Relaxed crystal structures

ReAlSi (P4/mmm), relaxed in r2SCAN:
{"group": "P4/mmm", "cell": {"a": 3.191, "c": 7.94}, "sites": [["Re", "1a", 0, 0, 0], ["Re", "1d", 0.5, 0.5, 0.5], ["Si", "2h", 0.5, 0.5, 0.1674], ["Al", "2g", 0, 0, 0.3379]]}

WOsAl2Si2 (P4/mmm), relaxed in r2SCAN:
{"group": "P4/mmm", "cell": {"a": 3.197, "c": 8.016}, "sites": [["W", "1a", 0, 0, 0], ["Os", "1d", 0.5, 0.5, 0.5], ["Si", "2h", 0.5, 0.5, 0.163], ["Al", "2g", 0, 0, 0.3337]]}

OsAl2 (I4/mmm), no spin, relaxed in r2SCAN:
{"group": "I4/mmm", "cell": {"a": 3.157, "c": 8.309}, "sites": [["Os", "2a", 0, 0, 0], ["Al", "4e", 0, 0, 0.3387]]}

Re4OsAl3 (P4/mmm), relaxed in r2SCAN:
{"group": "P4/mmm", "cell": {"a": 3.007, "c": 12.45}, "sites": [["Os", "1a", 0, 0, 0], ["Al", "2h", 0.5, 0.5, 0.1152], ["Re", "2g", 0, 0, 0.2507], ["Re", "2h", 0.5, 0.5, 0.3711], ["Al", "1b", 0, 0, 0.5]]}

Os3Al5 (P4/mmm), relaxed in r2SCAN:
{"group": "P4/mmm", "cell": {"a": 3.123, "c": 11.248}, "sites": [["Os", "1a", 0, 0, 0], ["Al", "2h", 0.5, 0.5, 0.12], ["Al", "2g", 0, 0, 0.2547], ["Os", "2h", 0.5, 0.5, 0.366], ["Al", "1b", 0, 0, 0.5]]}

Os3Al4Si (P4/mmm), relaxed in r2SCAN:
{"group": "P4/mmm", "cell": {"a": 3.09, "c": 11.272}, "sites": [["Os", "1a", 0, 0, 0], ["Al", "2h", 0.5, 0.5, 0.1198], ["Al", "2g", 0, 0, 0.2546], ["Os", "2h", 0.5, 0.5, 0.3728], ["Si", "1b", 0, 0, 0.5]]}

Os2IrAl5 (P4/mmm), no spin, relaxed in r2SCAN:
{"group": "P4/mmm", "cell": {"a": 3.139, "c": 11.209}, "sites": [["Ir", "1a", 0, 0, 0], ["Al", "2h", 0.5, 0.5, 0.1232], ["Al", "2g", 0, 0, 0.2575], ["Os", "2h", 0.5, 0.5, 0.3646], ["Al", "1b", 0, 0, 0.5]]}

ReOsAl3Si (P4/mmm), relaxed in r2SCAN:
{"group": "P4/mmm", "cell": {"a": 3.168, "c": 16.333}, "sites": [["Os", "1a", 0, 0, 0], ["Al", "2h", 0.5, 0.5, 0.0816], ["Si", "2g", 0, 0, 0.1678], ["Re", "2h", 0.5, 0.5, 0.24], ["Al", "2g", 0, 0, 0.3287], ["Al", "2h", 0.5, 0.5, 0.418], ["Os", "1b", 0, 0, 0.5]]}

ReAlSi (I4mm), no spin, relaxed in r2SCAN:
{"group": "I4mm", "cell": {"a": 3.173, "c": 8.023}, "sites": [["Re", "2a", 0, 0, 0], ["Si", "2a", 0, 0, 0.3483], ["Al", "2a", 0, 0, 0.674]]}

Re2OsAl4Si2 (P4/mmm), relaxed in r2SCAN:
{"group": "P4/mmm", "cell": {"a": 3.169, "c": 24.397}, "sites": [["Os", "1a", 0, 0, 0], ["Al", "2h", 0.5, 0.5, 0.0547], ["Si", "2g", 0, 0, 0.1126], ["Re", "2h", 0.5, 0.5, 0.1605], ["Al", "2g", 0, 0, 0.2201], ["Si", "2h", 0.5, 0.5, 0.2778], ["Re", "2g", 0, 0, 0.3262], ["Al", "2h", 0.5, 0.5, 0.3854], ["Al", "2g", 0, 0, 0.4451], ["Os", "1d", 0.5, 0.5, 0.5]]}
